Relaxed structures from a DFT study of interstitial H in amorphous In-Zn oxide (In:Zn = 2:1)

They can include metastable forms and reference structures, such as a clean host or a free molecule. Learned potentials proposed many of the starting structures, and made any amorphous part.

A periodic cell (HIn48O96Zn24, charge +1), relaxed in HSE06:
169
Lattice="12.9793 0 0 0 12.9793 0 0 0 12.9793" pbc="T T T"
O 10.44 5.093 0.109
In 7.386 1.418 0.18
Zn 10.416 3.163 0.414
O 0.38 1.749 0.485
In 4.272 7.631 0.537
In 12.564 10.96 0.453
O 10.94 12.435 0.546
O 4.747 5.637 0.628
Zn 7.72 7.062 0.625
In 10.35 8.602 0.596
O 2.189 6.991 0.669
O 12.028 7.163 0.801
Zn 7.137 10.016 0.812
O 9.021 10.4 0.794
O 5.316 1.303 0.881
O 8.593 2.822 1.03
In 2.707 4.894 1.044
O 6.287 8.252 1.011
O 3.986 9.655 1.125
Zn 7.884 4.496 1.198
Zn 1.924 0.529 1.26
O 7.744 0.025 1.716
In 5.631 12.338 1.806
Zn 0.681 7.306 1.935
O 9.291 7.339 1.945
O 11.52 9.785 1.865
O 0.782 11.979 1.893
In 0.359 3.154 1.993
In 2.307 10.468 1.998
O 11.281 3.692 2.185
In 9.713 11.958 2.245
O 3.495 12.375 2.212
In 10.829 5.851 2.271
O 2.179 2.018 2.512
O 1.089 5.077 2.535
O 7.245 5.677 2.506
O 3.941 4.071 2.653
O 6.432 10.598 2.704
In 4.264 2.038 2.751
In 5.251 5.602 2.848
O 3.986 7.273 2.926
In 5.091 9.06 2.923
O 1.19 8.948 3.021
O 9.83 0.923 3.396
H 8.174 3.458 3.422
O 12.202 7.019 3.482
Zn 12.868 12.737 3.492
O 5.664 0.683 3.571
O 12.775 1.777 3.61
In 12.105 9.283 3.733
In 7.725 0.855 3.801
In 8.341 7.059 3.903
O 11.384 11.578 3.873
In 10.9 2.586 4.01
O 3.529 10.167 3.991
O 8.579 11.736 4.041
O 9.669 5.453 4.072
Zn 3.203 12.308 4.117
O 7.965 2.987 4.234
Zn 2.605 8.183 4.268
O 6.48 8.162 4.263
In 0.449 5.63 4.477
In 7.47 10.101 4.544
O 9.157 8.871 4.69
In 1.47 2.08 4.84
O 3.617 2.111 4.838
O 1.346 12.877 4.835
O 5.534 4.96 4.872
O 11.925 4.189 5.053
In 10.112 12.478 5.302
O 1.688 4.211 5.409
Zn 7.413 4.413 5.46
In 3.769 4.101 5.621
O 1.43 7.164 5.622
O 3.966 8.193 5.817
O 12.014 9.236 5.757
O 10.743 1.454 5.917
O 7.652 6.309 5.912
O 8.079 0.575 5.984
In 10.385 5.124 6.045
In 5.617 6.908 5.964
O 3.6 12.289 6.013
In 4.095 10.249 6.112
O 6.277 10.64 6.18
Zn 4.26 1.166 6.403
In 10.102 9.079 6.518
Zn 0.508 8.59 6.759
In 1.522 12.136 6.795
O 8.795 3.974 6.928
O 9.932 11.171 6.926
O 0.843 2.193 6.985
O 4.144 5.643 7.029
O 10.182 6.969 6.985
Zn 2.833 7.056 7.028
O 1.905 10.068 7.013
Zn 6.829 12.495 7.006
In 9.121 1.944 7.215
Zn 0.712 4.226 7.242
Zn 12.121 1.366 7.289
O 3.617 2.859 7.351
Zn 8.112 7.06 7.668
O 12.651 12.509 7.652
O 5.395 0.594 7.809
O 11.841 4.697 7.871
O 6.065 7.618 7.898
O 8.526 9.083 8.057
In 6.447 9.674 8.212
O 4.406 10.391 8.25
O 0.104 7.677 8.464
O 6.229 3.798 8.639
O 2.349 12.957 8.61
O 10.823 1.882 8.676
In 2.143 2.08 8.712
O 1.931 4.842 8.697
In 11.286 6.595 8.712
In 4.146 4.381 8.777
Zn 8.023 4.412 8.849
In 9.159 11.212 8.821
O 7.117 11.594 8.765
O 8.07 1.325 8.891
O 2.976 7.769 8.903
In 2.49 9.789 9.073
In 4.28 12.318 9.142
In 6.106 1.892 9.398
O 8.552 6.3 9.46
Zn 1.436 6.536 9.452
O 10.586 8.368 9.614
In 12.552 12.194 9.634
In 11.599 3.497 9.747
In 4.906 7.54 9.849
O 0.605 10.358 9.754
O 3.827 2.437 9.987
O 0.558 2.508 10.088
O 10.492 12.307 10.068
O 9.293 3.692 10.177
O 6.433 8.854 10.25
In 8.53 8.401 10.306
In 9.485 1.465 10.391
O 4.677 5.591 10.4
In 12.354 8.883 10.434
O 11.457 5.46 10.532
O 5.472 0.198 10.615
O 3.344 11.028 10.65
O 8.528 10.494 10.739
Zn 6.937 11.85 11.01
O 0.631 7.333 11.147
In 9.263 5.461 11.374
O 6.28 2.641 11.619
O 3.847 8.384 11.59
O 0.046 12.409 11.614
O 8.372 0.228 11.728
O 10.949 2.225 11.731
Zn 1.932 11.837 11.688
In 1.541 2.629 11.912
In 4.399 1.549 11.953
In 5.463 4.543 11.976
O 11.353 9.857 12.047
In 9.781 11.475 12.031
O 9.081 7.566 12.138
Zn 4.504 10.218 12.089
Zn 1.902 8.36 12.226
O 2.57 0.637 12.313
In 12.482 5.826 12.313
Zn 11.987 0.825 12.539
O 7.401 5.359 12.488
O 3.423 3.433 12.577
O 6.007 11.259 12.742
O 0.835 4.378 12.896
O 1.48 10.165 12.901

A periodic cell (HIn48O96Zn24, charge -1), relaxed in r2SCAN:
169
Lattice="12.9793 0 0 0 12.9793 0 0 0 12.9793" pbc="T T T"
O 1.345 9.987 0.015
H 3.277 11.679 0.032
O 10.557 5.145 0.077
In 7.406 1.571 0.233
Zn 10.345 3.228 0.395
In 12.532 10.957 0.442
O 0.317 1.794 0.48
In 4.32 7.643 0.503
O 10.928 12.458 0.536
In 10.287 8.641 0.568
O 4.763 5.64 0.701
O 2.223 6.99 0.685
Zn 7.664 6.767 0.756
O 12.064 7.274 0.786
Zn 7.086 9.929 0.797
O 8.949 10.418 0.765
O 5.308 1.353 0.888
O 8.538 3.065 1.051
In 2.703 4.905 1.1
O 6.323 8.169 1.088
Zn 1.893 0.591 1.206
O 3.985 9.596 1.22
O 7.768 0.098 1.716
In 5.678 12.373 1.814
Zn 0.706 7.403 1.915
O 9.274 7.355 1.921
O 11.373 9.891 1.893
O 0.777 12.035 1.865
In 0.279 3.193 1.992
In 2.308 10.528 1.971
O 11.197 3.722 2.19
In 10.873 5.921 2.193
In 9.729 11.896 2.242
O 3.519 12.521 2.308
O 2.121 2.089 2.46
O 1.019 5.134 2.524
O 7.271 5.7 2.542
Zn 8.336 4.092 2.648
In 4.215 1.997 2.74
O 6.422 10.597 2.713
O 3.885 4.081 2.792
In 5.271 5.582 2.854
O 3.972 7.233 3.04
O 1.163 9.001 3.036
In 5.077 9.038 2.978
O 9.914 0.835 3.369
O 12.157 7.089 3.492
Zn 12.843 12.79 3.458
O 5.727 0.762 3.595
O 12.7 1.811 3.609
In 12.069 9.349 3.75
In 7.79 0.927 3.802
O 9.639 5.418 3.949
In 8.356 7.113 3.904
O 11.457 11.555 3.941
In 10.774 2.62 4.022
O 3.495 10.197 4
O 8.6 11.741 4.041
Zn 3.162 12.355 4.164
O 8.308 2.993 4.252
Zn 2.58 8.208 4.27
O 6.49 8.187 4.32
In 0.418 5.688 4.472
In 7.471 10.134 4.557
O 9.2 8.915 4.672
O 3.543 2.048 4.818
In 1.394 2.11 4.838
O 1.296 12.901 4.838
O 5.617 4.859 4.879
O 11.915 4.22 5.034
In 10.143 12.492 5.304
O 1.661 4.241 5.388
Zn 7.46 4.328 5.444
In 3.757 4.088 5.516
O 1.411 7.198 5.628
O 3.966 8.199 5.82
O 12.024 9.289 5.795
O 10.741 1.482 5.926
O 7.683 6.277 5.871
In 5.621 6.876 5.945
O 8.081 0.562 5.991
In 10.359 5.134 6.009
In 4.065 10.262 6.109
O 3.559 12.308 6.051
O 6.251 10.679 6.17
Zn 4.232 1.184 6.406
In 10.112 9.124 6.55
Zn 0.484 8.591 6.792
In 1.469 12.153 6.805
O 10.181 7 6.889
O 9.917 11.214 6.947
O 0.798 2.238 6.979
O 8.801 3.999 6.958
O 4.109 5.643 6.951
Zn 2.823 7.077 7.015
O 1.881 10.072 6.999
Zn 6.811 12.508 7.001
In 9.098 1.955 7.212
Zn 0.649 4.267 7.198
Zn 12.099 1.392 7.316
O 3.621 2.893 7.301
Zn 8.094 7.078 7.617
O 12.595 12.529 7.671
O 5.38 0.618 7.8
O 11.793 4.72 7.842
O 6.062 7.579 7.889
O 8.476 9.089 7.995
In 6.424 9.675 8.197
O 4.393 10.375 8.235
O 0.055 7.633 8.45
O 2.302 0.06 8.591
O 6.26 3.843 8.615
O 10.791 1.906 8.677
In 2.126 2.174 8.699
In 4.171 4.423 8.733
O 1.905 4.806 8.667
In 11.153 6.624 8.703
Zn 8.044 4.468 8.846
In 9.139 11.27 8.838
O 7.08 11.612 8.756
O 8.048 1.311 8.891
O 2.947 7.744 8.896
In 2.451 9.775 9.067
In 4.234 12.334 9.119
O 8.738 6.324 9.349
In 6.092 1.921 9.401
Zn 1.385 6.501 9.403
O 10.566 8.54 9.467
In 11.565 3.543 9.734
O 0.535 10.348 9.677
In 12.591 12.229 9.678
O 3.861 2.501 9.947
In 4.883 7.572 9.887
O 0.507 2.546 10.072
O 10.496 12.367 10.104
O 9.278 3.712 10.188
O 6.458 8.842 10.227
In 8.545 8.423 10.29
In 9.46 1.487 10.406
O 4.607 5.613 10.409
In 12.32 8.887 10.431
O 11.449 5.513 10.506
O 3.242 11.063 10.545
O 5.429 0.205 10.621
O 8.482 10.536 10.733
O 0.64 7.33 11.107
Zn 6.883 11.873 11.059
In 9.229 5.473 11.424
O 6.297 2.66 11.595
O 3.836 8.486 11.605
O 0.11 12.399 11.671
O 8.325 0.285 11.762
O 10.92 2.25 11.754
In 1.507 2.722 11.901
Zn 2.032 11.894 11.85
In 4.397 1.616 11.951
In 5.503 4.59 11.995
O 11.3 9.889 12.018
In 9.727 11.528 12.038
O 9.179 7.575 12.073
O 2.501 0.855 12.238
Zn 1.898 8.318 12.216
Zn 4.288 10.442 12.241
O 7.324 5.544 12.269
In 12.484 5.885 12.295
Zn 11.97 0.837 12.531
O 3.449 3.525 12.576
O 6.015 11.247 12.776
O 0.824 4.43 12.914

A periodic cell (HIn48O96Zn24, charge -1), relaxed in HSE06:
169
Lattice="12.9793 0 0 0 12.9793 0 0 0 12.9793" pbc="T T T"
O 1.313 9.95 0.033
H 3.222 11.663 0.044
O 10.549 5.134 0.075
In 7.388 1.571 0.231
Zn 10.335 3.224 0.402
O 0.326 1.806 0.478
In 4.323 7.65 0.504
In 12.526 10.947 0.451
O 10.921 12.443 0.537
In 10.283 8.635 0.578
O 4.762 5.659 0.674
O 2.227 6.988 0.701
Zn 7.656 6.77 0.759
O 12.048 7.251 0.771
Zn 7.083 9.946 0.801
O 8.957 10.428 0.779
O 5.3 1.339 0.877
O 8.527 3.045 1.05
In 2.704 4.91 1.074
O 6.321 8.18 1.081
Zn 1.909 0.581 1.201
O 3.981 9.585 1.226
O 7.759 0.112 1.722
In 5.67 12.381 1.819
O 9.279 7.344 1.927
Zn 0.689 7.435 1.894
O 11.407 9.846 1.883
In 2.303 10.522 1.936
O 0.777 12.029 1.859
In 0.295 3.172 2.005
O 11.211 3.719 2.2
In 10.872 5.916 2.198
In 9.686 11.953 2.228
O 3.525 12.482 2.304
O 2.13 2.047 2.486
O 1.052 5.071 2.534
Zn 8.307 4.085 2.636
O 7.25 5.702 2.551
In 4.216 2.003 2.749
O 3.916 4.061 2.698
O 6.408 10.605 2.712
In 5.251 5.58 2.844
O 3.984 7.237 3.039
O 1.171 9.021 3.036
In 5.075 9.04 2.972
O 9.893 0.865 3.381
O 12.197 7.067 3.46
Zn 12.858 12.782 3.469
O 5.726 0.773 3.578
O 12.719 1.815 3.629
In 12.094 9.356 3.734
In 7.778 0.948 3.815
In 8.337 7.108 3.898
O 11.44 11.568 3.922
In 10.806 2.616 4.03
O 9.634 5.436 3.954
O 3.51 10.181 4.015
O 8.591 11.748 4.034
O 8.248 3.005 4.244
Zn 3.152 12.318 4.156
Zn 2.589 8.216 4.274
O 6.483 8.195 4.31
In 0.434 5.67 4.453
In 7.46 10.14 4.54
O 9.156 8.907 4.678
In 1.418 2.107 4.846
O 3.558 2.086 4.832
O 5.568 4.887 4.874
O 1.304 12.903 4.859
O 11.897 4.239 5.037
In 10.129 12.486 5.294
O 1.666 4.239 5.392
Zn 7.436 4.338 5.437
In 3.751 4.098 5.575
O 1.418 7.187 5.619
O 3.97 8.204 5.833
O 12.007 9.255 5.761
O 10.744 1.463 5.929
O 7.667 6.276 5.869
In 5.618 6.888 5.941
O 8.095 0.568 5.993
In 10.344 5.145 6.007
O 3.574 12.297 6.038
In 4.086 10.26 6.112
O 6.265 10.674 6.166
Zn 4.217 1.179 6.42
In 10.099 9.119 6.518
Zn 0.475 8.585 6.776
In 1.496 12.161 6.816
O 8.805 3.99 6.948
O 10.175 7.001 6.899
O 9.943 11.205 6.942
O 0.806 2.241 6.984
O 4.131 5.65 6.983
Zn 2.832 7.073 7.018
O 1.876 10.084 7.008
Zn 6.82 12.51 7.001
In 9.111 1.954 7.213
Zn 0.65 4.267 7.212
Zn 12.107 1.379 7.323
O 3.624 2.896 7.325
Zn 8.091 7.084 7.622
O 12.644 12.537 7.71
O 5.394 0.62 7.8
O 11.786 4.724 7.848
O 6.07 7.607 7.869
O 8.5 9.104 8.007
In 6.438 9.679 8.196
O 4.407 10.385 8.23
O 0.047 7.629 8.438
O 2.364 0.088 8.552
O 6.253 3.842 8.643
O 10.794 1.906 8.685
In 2.128 2.177 8.707
O 1.92 4.835 8.656
In 11.16 6.623 8.702
O 7.107 11.607 8.745
In 4.171 4.425 8.756
In 9.145 11.224 8.83
O 8.052 1.358 8.897
Zn 8.051 4.45 8.853
O 2.951 7.771 8.902
In 2.45 9.79 9.055
In 4.256 12.335 9.113
In 6.087 1.924 9.398
O 8.718 6.323 9.358
Zn 1.384 6.52 9.404
O 10.57 8.5 9.512
In 11.56 3.548 9.726
O 0.528 10.319 9.691
In 12.548 12.17 9.688
O 3.857 2.512 9.948
In 4.879 7.585 9.882
O 0.523 2.595 10.072
O 10.477 12.336 10.091
O 9.296 3.717 10.199
O 6.466 8.825 10.206
In 8.546 8.412 10.303
In 9.46 1.489 10.406
O 4.635 5.631 10.403
O 11.451 5.508 10.503
In 12.315 8.871 10.458
O 3.236 11.073 10.521
O 5.428 0.22 10.612
O 8.484 10.527 10.738
O 0.626 7.325 11.113
Zn 6.89 11.894 11.075
In 9.232 5.477 11.425
O 6.28 2.671 11.608
O 3.841 8.483 11.61
O 0.098 12.392 11.658
O 8.331 0.292 11.768
O 10.907 2.224 11.762
Zn 2.026 11.921 11.814
In 4.391 1.638 11.947
In 1.505 2.736 11.903
In 5.516 4.607 11.989
O 11.294 9.89 12.026
In 9.726 11.513 12.037
O 9.171 7.578 12.085
O 2.503 0.874 12.229
Zn 1.902 8.3 12.218
Zn 4.275 10.446 12.244
O 7.34 5.529 12.277
In 12.47 5.867 12.292
Zn 11.978 0.831 12.542
O 3.437 3.537 12.555
O 6.003 11.256 12.779
O 0.828 4.442 12.901

A periodic cell (HIn48O96Zn24, charge -1), relaxed in r2SCAN:
169
Lattice="12.9793 0 0 0 12.9793 0 0 0 12.9793" pbc="T T T"
O 10.634 5.135 0.039
In 7.511 1.543 0.176
Zn 10.464 3.22 0.337
O 0.504 1.865 0.372
In 12.542 10.994 0.427
In 10.316 8.609 0.538
O 10.949 12.512 0.508
In 4.273 7.609 0.559
O 4.692 5.583 0.703
Zn 7.644 6.763 0.738
O 2.163 7.051 0.717
O 12.066 7.255 0.716
Zn 7.144 9.917 0.766
O 8.997 10.436 0.754
O 8.662 3.041 0.871
In 2.639 4.906 1.101
O 6.306 8.175 1.05
O 3.988 9.666 1.098
Zn 1.928 0.566 1.239
H 5.548 3.54 1.217
O 7.716 0.131 1.693
In 5.631 12.374 1.684
O 11.457 9.833 1.836
O 6.003 3.056 1.917
O 9.283 7.332 1.896
Zn 0.632 7.463 1.9
O 0.747 12.04 1.86
In 0.28 3.067 2.014
In 2.309 10.516 1.993
O 11.22 3.686 2.154
In 10.849 5.87 2.184
In 9.704 11.957 2.208
O 3.462 12.391 2.178
Zn 7.9 3.906 2.378
O 0.876 5.046 2.398
O 7.235 5.725 2.55
O 2.145 2.004 2.587
O 6.436 10.642 2.634
In 4.228 2.232 2.877
In 5.22 5.571 2.88
In 5.106 9.088 2.902
O 3.611 4.293 3.01
O 3.985 7.307 2.955
O 1.168 9.031 3.042
O 9.835 0.85 3.346
O 12.193 7.086 3.425
O 5.592 0.687 3.481
Zn 12.826 12.758 3.464
O 12.642 1.768 3.621
In 12.042 9.353 3.731
In 7.683 0.927 3.791
In 8.356 7.113 3.879
O 11.387 11.553 3.885
In 10.682 2.655 3.966
O 9.704 5.507 4.033
O 3.547 10.2 3.982
O 8.533 11.773 4.012
O 8.262 3.02 4.113
Zn 3.269 12.388 4.099
Zn 2.6 8.194 4.244
O 6.48 8.223 4.294
In 0.404 5.637 4.398
In 7.45 10.145 4.541
O 9.198 8.939 4.625
In 1.392 2.081 4.819
O 1.332 12.874 4.783
O 3.581 2.092 4.901
O 5.596 4.876 4.9
O 11.903 4.185 5.019
Zn 7.506 4.383 5.318
In 10.083 12.508 5.26
O 1.62 4.223 5.383
In 3.713 4.131 5.575
O 1.41 7.162 5.577
O 3.952 8.177 5.817
O 12.016 9.286 5.769
O 10.652 1.493 5.884
O 7.664 6.314 5.859
O 7.963 0.61 5.971
In 10.371 5.132 6.034
In 5.613 6.874 5.956
O 3.58 12.318 6.016
In 4.069 10.255 6.092
O 6.248 10.679 6.191
Zn 4.22 1.188 6.474
In 10.091 9.109 6.507
Zn 0.486 8.56 6.735
In 1.47 12.116 6.741
O 0.749 2.209 6.929
O 8.726 4.017 6.942
O 10.166 7.009 6.921
O 9.864 11.206 6.885
O 4.11 5.626 7.025
Zn 2.792 7.037 7.003
O 1.887 10.048 6.966
Zn 6.78 12.523 7.053
Zn 12.035 1.379 7.238
In 9.038 1.976 7.191
Zn 0.592 4.262 7.158
O 3.558 2.866 7.378
Zn 8.108 7.057 7.617
O 12.585 12.522 7.586
O 11.749 4.715 7.823
O 5.343 0.627 7.888
O 6.054 7.571 7.906
O 8.465 9.085 7.995
In 6.407 9.665 8.206
O 4.371 10.397 8.238
O 0.033 7.692 8.437
O 10.767 1.92 8.624
O 1.801 4.879 8.613
O 2.248 12.935 8.609
In 2.004 2.084 8.662
In 11.159 6.616 8.721
O 6.149 3.823 8.846
In 4.007 4.374 8.823
In 9.165 11.194 8.811
O 7.093 11.595 8.789
O 8.03 1.308 8.884
Zn 7.979 4.439 8.871
O 2.949 7.741 8.875
In 2.457 9.761 9.045
In 4.197 12.322 9.175
O 8.679 6.306 9.375
Zn 1.356 6.548 9.415
In 6.112 1.879 9.524
O 10.544 8.511 9.502
In 12.617 12.311 9.607
In 11.603 3.506 9.749
O 0.592 10.415 9.701
In 4.884 7.486 9.857
O 10.515 12.341 10.03
O 0.446 2.38 10.079
O 3.403 2.635 10.155
O 9.257 3.692 10.187
O 6.404 8.838 10.244
In 8.511 8.382 10.303
In 9.499 1.456 10.354
In 12.327 8.936 10.373
O 11.494 5.487 10.49
O 4.484 5.575 10.479
O 5.402 0.192 10.643
O 3.321 10.976 10.648
O 8.537 10.486 10.72
Zn 6.931 11.837 10.965
O 0.65 7.413 11.095
In 9.217 5.425 11.451
O 3.839 8.346 11.592
O 0.069 12.417 11.616
O 8.366 0.237 11.696
O 10.964 2.235 11.692
O 6.247 2.558 11.673
Zn 1.944 11.807 11.712
In 1.855 2.655 11.752
In 5.457 4.504 11.975
O 11.339 9.894 12.007
Zn 4.532 10.157 12.036
In 9.79 11.521 11.996
O 9.119 7.541 12.099
Zn 1.902 8.378 12.225
O 2.625 0.57 12.318
O 7.285 5.471 12.289
In 12.586 5.852 12.263
In 4.616 1.201 12.449
Zn 12.085 0.901 12.493
O 1.135 4.492 12.574
O 6.059 11.143 12.637
O 3.678 3.207 12.941
O 1.467 10.169 12.908

A periodic cell (HIn48O96Zn24, charge -1), relaxed in HSE06:
169
Lattice="12.9793 0 0 0 12.9793 0 0 0 12.9793" pbc="T T T"
O 10.624 5.123 0.028
In 7.503 1.525 0.158
Zn 10.438 3.217 0.341
O 0.505 1.884 0.375
In 12.539 10.988 0.435
In 10.319 8.597 0.544
O 10.947 12.494 0.504
In 4.278 7.607 0.565
O 4.686 5.591 0.689
Zn 7.635 6.765 0.746
O 2.17 7.055 0.731
O 12.053 7.222 0.709
Zn 7.139 9.939 0.771
O 9.011 10.439 0.769
O 8.64 3.011 0.874
O 6.303 8.187 1.05
In 2.638 4.913 1.091
O 3.975 9.651 1.099
Zn 1.939 0.567 1.242
H 5.483 3.526 1.216
O 7.723 0.141 1.697
In 5.623 12.411 1.692
O 11.508 9.778 1.819
O 5.963 3.084 1.922
O 9.288 7.322 1.898
Zn 0.62 7.47 1.889
O 0.747 12.036 1.858
In 0.283 3.054 2.028
In 2.306 10.509 1.979
O 11.222 3.684 2.162
In 10.847 5.866 2.192
In 9.669 12.002 2.193
O 3.46 12.362 2.185
Zn 7.864 3.895 2.364
O 0.885 5.01 2.404
O 2.153 1.985 2.606
O 7.218 5.726 2.562
O 6.412 10.662 2.629
In 4.222 2.251 2.906
In 5.206 5.566 2.875
In 5.104 9.094 2.892
O 3.602 4.299 2.975
O 4.002 7.311 2.954
O 1.177 9.039 3.038
O 9.829 0.862 3.357
O 12.215 7.066 3.413
O 5.603 0.717 3.474
Zn 12.833 12.753 3.471
O 12.656 1.774 3.635
In 12.069 9.354 3.716
In 7.684 0.943 3.799
In 8.34 7.113 3.875
O 11.375 11.554 3.864
In 10.7 2.648 3.972
O 9.706 5.539 4.044
O 3.554 10.184 3.994
O 8.527 11.777 4.007
O 8.245 3.026 4.106
Zn 3.243 12.36 4.1
Zn 2.614 8.194 4.249
O 6.473 8.237 4.282
In 0.41 5.622 4.388
In 7.434 10.154 4.522
O 9.154 8.937 4.633
In 1.401 2.084 4.832
O 1.327 12.882 4.812
O 3.579 2.116 4.92
O 5.563 4.888 4.897
O 11.884 4.198 5.015
In 10.076 12.492 5.248
Zn 7.491 4.387 5.313
O 1.624 4.221 5.38
In 3.709 4.133 5.617
O 1.415 7.151 5.574
O 11.998 9.255 5.739
O 3.955 8.177 5.832
O 10.657 1.463 5.886
O 7.647 6.314 5.856
O 7.975 0.612 5.971
In 10.362 5.143 6.032
In 5.611 6.881 5.951
O 3.589 12.307 6.008
In 4.083 10.25 6.095
O 6.255 10.673 6.186
Zn 4.202 1.183 6.495
In 10.078 9.104 6.478
Zn 0.479 8.558 6.721
In 1.495 12.123 6.757
O 0.752 2.219 6.938
O 8.735 4.005 6.93
O 10.16 7.01 6.931
O 9.894 11.197 6.886
O 4.135 5.624 7.041
Zn 2.8 7.019 7.013
O 1.885 10.06 6.975
Zn 6.783 12.52 7.046
Zn 12.041 1.37 7.247
In 9.052 1.972 7.185
Zn 0.598 4.271 7.171
O 3.55 2.868 7.397
Zn 8.103 7.063 7.62
O 12.63 12.531 7.62
O 11.743 4.725 7.819
O 5.357 0.626 7.889
O 6.055 7.593 7.888
O 8.483 9.096 7.997
In 6.418 9.665 8.202
O 4.382 10.407 8.234
O 0.028 7.697 8.431
O 10.769 1.924 8.629
O 1.827 4.935 8.58
O 2.304 12.962 8.58
In 1.994 2.086 8.674
In 11.174 6.617 8.713
O 6.147 3.798 8.847
In 4.01 4.37 8.836
In 9.163 11.166 8.801
O 7.11 11.589 8.782
O 8.048 1.333 8.885
Zn 7.981 4.424 8.877
O 2.96 7.767 8.883
In 2.462 9.775 9.036
In 4.217 12.322 9.171
O 8.647 6.304 9.384
Zn 1.36 6.577 9.422
In 6.131 1.87 9.523
O 10.549 8.471 9.538
In 12.573 12.239 9.612
In 11.589 3.515 9.744
O 0.585 10.382 9.701
In 4.888 7.492 9.851
O 10.499 12.313 10.018
O 0.451 2.455 10.08
O 3.366 2.67 10.156
O 9.273 3.7 10.195
O 6.417 8.822 10.22
In 8.515 8.372 10.309
In 9.509 1.454 10.351
In 12.322 8.917 10.391
O 11.508 5.488 10.479
O 4.536 5.579 10.462
O 5.399 0.206 10.636
O 3.314 10.981 10.632
O 8.551 10.473 10.715
Zn 6.937 11.839 10.968
O 0.643 7.416 11.108
In 9.211 5.431 11.45
O 3.852 8.335 11.6
O 0.063 12.415 11.595
O 8.379 0.233 11.69
O 10.95 2.214 11.697
O 6.241 2.56 11.672
Zn 1.943 11.821 11.707
In 1.856 2.68 11.755
In 5.468 4.509 11.979
O 11.343 9.892 12.013
Zn 4.522 10.155 12.039
In 9.79 11.502 11.997
O 9.118 7.543 12.104
Zn 1.911 8.373 12.233
O 2.625 0.585 12.317
O 7.295 5.459 12.302
In 12.574 5.835 12.258
Zn 12.098 0.899 12.489
In 4.613 1.211 12.457
O 1.145 4.515 12.567
O 6.059 11.134 12.619
O 3.681 3.217 12.926
O 1.463 10.178 12.906
